Relaxed structures from a DFT study of In on Al's site near the interface of amorphous Al2O3 on amorphous InGaZn4O7

They can include metastable forms and reference structures, such as a clean host or a free molecule. Learned potentials proposed many of the starting structures, and made any amorphous part.

A periodic cell (Al103Ga22In23O310Zn88), relaxed in HSE06:
546
Lattice="11 11 0 -11 11 0 0 0 25.5228" pbc="T T T"
Al -7.378 12.338 0.046
Al 3.62 12.348 0.029
Zn 3.568 15.389 0.033
Zn 3.578 4.386 0.058
Zn 0.552 1.326 0.192
O -2.435 7.759 0.161
Zn 0.557 12.344 0.174
O -5.474 14.888 0.174
O 5.517 14.884 0.158
O -2.435 18.762 0.169
Al -0.314 4.585 0.342
Al -0.31 15.588 0.329
Zn 2.244 6.977 0.371
Zn -0.481 7.912 0.426
Zn -5.908 8.634 0.362
Zn 5.093 8.638 0.366
Zn 2.239 17.972 0.361
Zn -0.48 18.908 0.424
Ga -4.351 11.496 0.498
Ga 6.645 11.498 0.494
O -3.991 9.728 0.561
O 7.004 9.73 0.565
In -3.424 5.826 0.659
In -3.423 16.826 0.665
O -7.796 8.836 0.768
O 3.206 8.847 0.773
O 2.998 5.615 1.431
O -4.987 7.202 1.41
O 6.013 7.204 1.417
Zn -2.378 13.296 1.41
Zn 8.621 13.289 1.416
O 2.999 16.61 1.419
O -7.031 12.853 1.7
O 3.958 12.866 1.685
O -0.566 1.551 1.832
O -0.562 12.558 1.817
O -3.224 3.977 2.055
O -0.134 4.481 2.126
O 0.875 7.606 2.09
In -3.251 8.451 2.099
In 7.753 8.452 2.102
O -4.122 12.358 2.101
O 6.869 12.362 2.098
O -3.222 14.978 2.059
O -0.127 15.479 2.111
O 0.874 18.601 2.088
In -5.272 14.193 2.267
In 5.724 14.198 2.253
Zn 4.469 6.522 2.38
Zn 4.464 17.525 2.37
O -2.346 6.585 2.54
O -2.344 17.585 2.546
Zn 1.364 5.704 2.573
Zn -8.629 8.902 2.61
Zn 2.375 8.904 2.611
Zn 1.367 16.7 2.567
Zn -0.283 10.898 2.778
Zn 10.733 10.892 2.8
O -1.458 9.358 2.928
O -1.457 20.359 2.936
O -9.31 10.683 3.038
O 1.681 10.687 3.036
Ga 3.059 11.965 3.04
Ga -7.938 11.958 3.054
Zn 0.338 2.79 3.156
Zn 0.337 13.794 3.15
O -6.127 15.87 3.306
O 4.879 15.877 3.295
Zn -0.506 7.7 3.534
Zn -0.505 18.698 3.534
In -2.055 4.823 3.628
O -7.2 7.914 3.615
O 3.798 7.914 3.618
O -4.038 9.584 3.622
O 6.962 9.585 3.62
In -2.056 15.823 3.634
O 2.184 2.449 3.793
O -6.589 11.012 3.844
O 4.401 11.015 3.834
Zn 6.306 11.643 3.846
O 2.181 13.449 3.788
Zn -4.684 11.645 3.853
O 5.541 13.546 4.349
O 1.963 5.467 4.443
Zn -5.708 8.946 4.432
Zn 5.299 8.935 4.427
O -5.439 13.54 4.359
O 1.966 16.462 4.438
In 3.437 3.861 4.639
Ga -2.357 10.008 4.577
Ga 8.643 10.009 4.579
In 3.448 14.858 4.62
O -0.788 3.391 4.688
O -0.786 14.395 4.682
Zn -5.239 5.717 4.822
O -0.727 11.159 4.768
O 10.277 11.154 4.78
Zn -5.237 16.707 4.83
O 0.926 8.382 4.86
O 0.923 19.372 4.86
O -1.031 6.3 5.005
O -1.032 17.301 5.012
Zn 2.611 7.316 5.076
Zn 2.611 18.313 5.071
Zn -9.994 10.312 5.226
Zn 1.022 10.33 5.161
O -3.415 5.017 5.27
O 7.675 11.427 5.338
O -3.412 16.015 5.279
O -3.322 11.417 5.353
O -4.65 7.368 5.546
O 6.348 7.365 5.54
In 0.39 4.831 5.731
O -2.069 8.619 5.748
Zn -6.734 11.469 5.728
Zn 4.254 11.46 5.722
In 0.393 15.83 5.729
O -2.073 19.623 5.757
Ga -2.875 6.86 5.89
Zn -1.58 12.537 5.933
Zn 9.425 12.55 5.918
Ga -2.877 17.862 5.891
O -6.353 15.635 6.082
O 4.642 15.642 6.072
O -5.903 9.74 6.196
O 5.103 9.742 6.181
O -8.586 11.225 6.206
O 2.4 11.216 6.197
In -4.547 14.216 6.184
In 6.445 14.22 6.169
In -0.259 7.938 6.587
In -0.262 18.928 6.59
O 1.818 3.587 6.661
O 1.804 14.583 6.67
O 3.241 7.734 6.848
O 3.243 18.735 6.842
Zn -4.361 10.806 6.912
Zn 6.638 10.813 6.897
Zn 1.524 1.666 7.028
O -5.623 12.457 7.016
O 5.369 12.459 7.005
Zn 1.521 12.66 7.028
O -2.809 13.45 7.149
O 8.188 13.456 7.128
Zn -5.678 8.125 7.216
Zn 5.312 8.136 7.213
O 0.565 6.163 7.408
O 0.566 17.157 7.414
O 0.727 9.456 7.507
Zn -8.225 9.591 7.451
Zn 2.744 9.588 7.451
O 0.737 20.474 7.465
O -0.295 1.472 7.584
O -0.297 12.469 7.594
O -2.256 6.915 7.709
O -2.254 17.918 7.71
Zn 4.694 5.121 7.969
Zn 4.683 16.113 7.96
Zn 2.323 6.796 8.242
O 6.256 15.042 8.177
O -4.733 15.051 8.186
Zn 2.33 17.792 8.233
O 6.776 9.677 8.446
Zn -1.289 2.864 8.532
Ga 1.982 3.84 8.517
O -5.407 6.756 8.522
O 5.619 6.765 8.508
O -4.219 9.655 8.452
Ga 1.974 14.835 8.523
Zn 0.033 10.834 8.646
Zn -6.757 12.195 8.575
Zn 4.241 12.179 8.569
Zn -1.288 13.858 8.551
Zn 0.047 21.836 8.639
Zn -3.694 5.629 8.823
Zn -3.992 13.38 8.812
Zn 7.005 13.364 8.78
Zn -3.673 16.638 8.816
Zn -0.746 5.728 8.944
O -7.154 10.308 8.923
O 3.831 10.3 8.906
O -8.439 13.125 8.887
O 2.56 13.118 8.88
Zn -0.734 16.719 8.96
O 3.122 5.13 9.103
In -2.657 8.511 9.124
In 8.333 8.529 9.11
O 3.117 16.125 9.104
O -2.206 4.474 9.323
O -2.2 15.474 9.336
O 0.397 4.008 9.394
O 0.408 15.007 9.431
O -1.502 10.134 9.704
O 9.515 10.13 9.688
O 2.356 7.736 9.871
O -5.312 12.425 9.925
O 5.694 12.42 9.916
O 2.385 18.737 9.859
Zn -5.295 10.252 10.078
Zn 5.713 10.255 10.09
O 8.569 13.048 10.064
O -2.419 13.051 10.093
O -9.815 10.966 10.245
O -0.545 7.129 10.261
O 1.175 10.966 10.253
O -0.519 18.128 10.261
O -3.47 7.086 10.38
Zn -5.477 7.281 10.383
Zn 5.547 7.282 10.368
O -3.44 18.106 10.389
In -8.138 9.618 10.692
In 2.855 9.609 10.681
Ga -2.437 11.374 10.83
Ga 8.576 11.378 10.811
In -8.845 12.693 10.974
In 2.149 12.698 10.963
Ga -2.573 3.681 11.088
Ga 1.088 7.263 11.082
Ga -2.566 14.694 11.107
Ga 1.113 18.267 11.065
Zn 3.482 5.114 11.235
O -6.223 8.848 11.241
O 4.779 8.847 11.208
Zn 3.47 16.118 11.222
O 6.615 14.921 11.338
Zn 0.399 4.381 11.356
Zn -0.205 9.975 11.384
O 7.185 10.405 11.372
O -3.86 10.452 11.387
Ga -5.595 13.478 11.396
Ga 5.41 13.51 11.357
O -4.38 14.887 11.363
Zn 0.412 15.403 11.4
Zn -0.205 20.969 11.388
O -7.296 14.185 11.478
O 3.702 14.196 11.459
Zn -2.034 6.933 11.696
Zn -1.999 17.969 11.706
O -1.403 4.931 11.826
O -7.508 11.321 11.822
O 3.511 11.332 11.763
O -1.395 15.95 11.839
O -6.052 6.148 11.938
O 4.986 6.138 11.899
O 1.689 5.736 12.021
O 1.222 19.82 12.036
O 0.731 2.65 12.147
O 1.178 8.81 12.066
O 0.722 13.644 12.149
O 1.714 16.773 12.058
O -1.208 11.41 12.183
O 9.802 11.427 12.159
O -1.695 8.651 12.582
O -1.561 19.656 12.631
Zn -4.533 5.302 12.779
Zn -4.517 16.301 12.779
O -2.529 2.643 12.879
Zn 4.794 7.854 12.945
O -2.523 13.667 12.918
Zn -6.264 7.852 12.975
Zn -3.32 9.601 13.023
Zn 7.786 9.595 13.015
Ga -0.804 1.971 13.114
O -5.373 12.657 13.143
O 5.647 12.693 13.104
Ga -0.818 12.967 13.095
Al 4.165 11.596 13.348
Al -6.877 11.542 13.424
O -3.001 6.232 13.609
O -2.994 17.252 13.615
O 3.065 7.408 13.743
Zn -0.148 8.575 13.669
Zn 0.046 19.595 13.687
Zn -1.339 5.267 13.776
Zn -1.323 16.331 13.795
O 3.024 18.541 13.889
Al 1.978 6.037 13.986
Al 2.022 17.081 14.042
O -4.663 8.319 14.124
O 6.391 8.355 14.085
Ga -3.886 13.447 14.127
Ga 7.137 13.438 14.114
Zn 1.552 13.735 14.148
Zn -6.688 14.249 14.112
Zn 4.318 14.259 14.092
Zn 1.566 2.688 14.154
O 2.723 4.414 14.227
O 0.195 6.678 14.183
O 4.393 10.082 14.231
O 3.163 12.674 14.209
O 2.755 15.451 14.241
O -6.77 9.991 14.341
O -7.815 12.654 14.301
O -4.816 15.091 14.346
O 0.256 17.708 14.256
O 0.189 1.249 14.424
O -0.458 3.736 14.394
O -0.369 14.856 14.395
O 6.202 15.079 14.351
O 0.097 12.378 14.509
O -3.828 10.65 14.624
O 7.292 10.672 14.603
O 0.917 9.697 14.81
O 1.256 20.641 14.838
Al -8.136 8.928 14.95
Al -3.408 7.317 14.964
In 2.785 8.974 14.989
Al -3.427 18.324 14.979
Al 5.867 9.806 15.222
Al -5.227 9.75 15.27
Al -10.611 11.008 15.562
Al 0.22 11.096 15.605
O -1.905 7.85 15.794
O -3.256 12.906 15.799
O 7.81 12.911 15.775
O 1.767 6.012 15.931
O -1.967 18.838 15.859
O 4.319 5.707 16.038
Al 0.137 6.734 16.015
O 9.743 10.432 15.985
Al -2.985 11.195 16.04
Al 8.171 11.209 15.994
O 4.374 16.697 16.026
O 1.859 17.025 16.008
Al -0.246 3.794 16.112
Al 2.931 4.48 16.14
O -1.387 10.484 16.051
Al -0.211 14.81 16.114
Al -5.12 15.799 16.066
Al 5.916 15.786 16.063
Al 0.227 17.725 16.074
O -4.133 6.381 16.247
O 4.588 14.239 16.157
O -6.398 14.259 16.168
Al 2.986 15.442 16.155
O -4.234 17.408 16.218
O 1.485 3.273 16.263
O 1.517 14.273 16.273
O 5.342 11.178 16.548
O -0.928 5.432 16.573
O -7.803 8.433 16.597
O -5.679 11.167 16.577
O -0.86 16.453 16.627
O -4.63 8.908 16.718
O 6.363 8.918 16.688
O 3.209 8.337 16.842
O -3.617 4.159 17
Al -1.266 8.981 16.971
O -3.596 15.199 16.98
Al -1.262 19.966 16.977
O 0.322 8.175 17.096
O -10.057 11.543 17.057
O 0.896 11.566 17.072
Al -6.153 12.802 17.124
Al 4.848 12.786 17.122
O 0.347 19.208 17.075
O -1.155 13.923 17.238
O -1.148 2.885 17.251
Al 3.512 17.495 17.411
Al 1.627 2.013 17.522
Al -2.471 5.38 17.54
Al 3.526 6.505 17.466
Al 1.628 13.016 17.538
Al 7.964 13.543 17.537
Al -3.042 13.58 17.532
Al -2.415 16.372 17.564
O 7.743 11.022 17.728
Al -4.579 7.466 17.811
Al 6.416 7.461 17.787
O -3.325 11.025 17.786
Al 1.937 19.668 17.837
O 3.048 4.726 17.929
O 3.289 12.532 17.944
O 3.082 15.734 17.941
Al 1.849 8.571 18.015
Al -4.954 10.248 18.006
Al 6.081 10.247 17.963
O -7.709 12.554 17.954
O 6.169 13.341 18.218
O -4.834 13.371 18.222
O -5.972 6.558 18.439
O 5.034 6.553 18.475
O -3.217 6.612 18.584
O -3.217 17.602 18.56
O 2.428 18.209 18.631
O 2.382 7.087 18.704
O -1.54 9.437 18.67
O -1.52 20.433 18.674
O 1.09 2.934 18.924
O -8.778 10.044 18.856
O 2.202 10.048 18.859
O 1.097 13.954 18.93
Al -0.802 3.078 19.106
O -1.831 4.581 19.094
O -5.043 8.821 19.09
O 5.985 8.824 19.072
O -2.199 12.907 19.071
O 8.792 12.902 19.094
Al -0.796 14.082 19.099
O -1.831 15.58 19.118
Al -2.089 11.146 19.236
Al 8.938 11.14 19.241
O -5.926 11.144 19.346
O 5.085 11.131 19.315
Al 3.325 11.34 19.253
Al -7.682 11.363 19.264
Al 2.488 4.161 19.469
Al 2.515 15.195 19.492
Al -5.273 14.108 19.741
Al 5.741 14.105 19.728
O -4.544 4.697 20.064
O 1.148 5.247 20.124
Al -5.805 5.936 20.082
Al 5.195 5.933 20.115
O 0.735 8.43 20.082
Al -1 8.514 20.058
O -7.073 14.118 20.112
O 3.945 14.114 20.109
O -4.547 15.695 20.081
O 1.141 16.301 20.073
Al -0.998 19.512 20.069
Al -2.807 5.628 20.155
Al -2.825 16.634 20.157
O 0.729 19.413 20.155
O 10.669 11.243 20.265
O -0.336 11.261 20.271
Al 2.028 17.965 20.337
Al 2.059 6.894 20.396
Al -9.821 10.146 20.428
Al 1.169 10.168 20.428
O -1.655 7.001 20.47
O -1.676 18.007 20.468
Al -5.967 8.646 20.584
Al 5.048 8.643 20.568
O -3.252 10.82 20.571
O 7.754 10.809 20.558
O 3.574 16.582 20.64
O 3.581 5.58 20.686
Al 6.101 11.344 20.845
O -8.569 11.437 20.8
O 2.446 11.437 20.794
O -0.462 3.006 20.948
Al -4.904 11.356 20.881
O -0.468 14.035 20.941
O -7.692 8.337 20.987
O 3.321 8.318 20.991
O 5.901 13.064 21.146
O -5.148 7.161 21.196
O 5.864 7.168 21.206
O -5.121 13.077 21.163
Al 0.57 15.366 21.421
Al 0.588 4.308 21.46
O -1.472 9.19 21.644
Al -0.255 1.407 21.677
O -5.709 9.991 21.669
O 5.295 9.993 21.653
Al -0.26 12.437 21.668
O -1.483 20.19 21.651
Al 4.256 13.63 21.847
Al -6.782 13.645 21.862
O -2.611 5.546 22.025
O 2.186 14.761 22.04
O -2.627 16.556 22.028
O 2.215 3.727 22.084
O 1.837 17.638 22.139
O 1.837 6.635 22.17
Al -1.965 7.296 22.19
Al -2.588 10.493 22.227
Al 8.401 10.486 22.229
Al -1.973 18.301 22.192
O -10.059 10.083 22.362
O 0.954 10.065 22.351
Al 3.298 5.327 22.545
O -1.765 12.135 22.528
O 9.231 12.124 22.524
Al 3.284 16.334 22.506
Al -8.658 11.322 22.591
Al 2.35 11.321 22.581
Al -8.021 8.062 22.752
Al 2.988 8.068 22.763
O 3.958 12.149 22.775
O -7.053 12.151 22.784
O -6.283 15.079 22.84
O 4.714 15.078 22.817
O 1.064 12.615 22.932
O 1.055 1.613 22.955
O -0.204 4.793 22.98
O -3.363 7.93 23.004
O 7.636 7.936 23.016
O -4.164 11.327 22.994
O 6.838 11.32 22.998
O -0.214 15.818 22.958
Al -5.022 7.215 23.083
Al 5.98 7.22 23.093
O -6.786 6.822 23.165
O 4.218 6.824 23.185
Al -2.042 4.581 23.345
O -0.557 7.489 23.271
Al -2.044 15.592 23.342
O -0.561 18.495 23.27
Al -0.38 9.306 23.365
Al -5.937 10.566 23.388
Al 5.071 10.569 23.379
O -3.439 14.384 23.402
O 7.558 14.379 23.399
Al -0.386 20.31 23.37
O -7.747 9.844 23.485
O 3.258 9.848 23.485
Al -3.103 12.664 23.546
Al 7.898 12.658 23.547
Al 0.82 17.357 23.65
Al 0.82 6.35 23.669
Al 1.649 3.258 23.803
Al 1.644 14.27 23.764
O -2.032 9.945 23.887
O 8.966 9.95 23.895
Al -4.95 15.217 24.011
Al 6.044 15.216 23.998
O 2.279 5.087 24.108
O -5.243 8.864 24.082
O 5.754 8.871 24.083
O 2.278 16.089 24.082
O -4.457 5.875 24.208
O 1.941 7.87 24.228
O -4.456 16.879 24.219
O 1.937 18.867 24.216
Al -3.298 8.888 24.544
Al 7.703 8.893 24.552
O -7.982 13.733 24.787
O 3.009 13.736 24.758
Al -8.88 9.568 25.001
Al 2.121 9.574 25.003
O 0.395 3.16 25.119
O -1.923 4.741 25.124
O 0.3 9.541 25.074
O -5.952 11.404 25.084
O 5.048 11.412 25.077
O 0.389 14.168 25.086
O -1.922 15.747 25.122
O 0.299 20.539 25.078
O -2.985 12.473 25.267
O 8.018 12.473 25.268
O 0.341 6.153 25.429
O 0.346 17.154 25.416
O -8.824 11.315 25.503
O 2.175 11.321 25.497
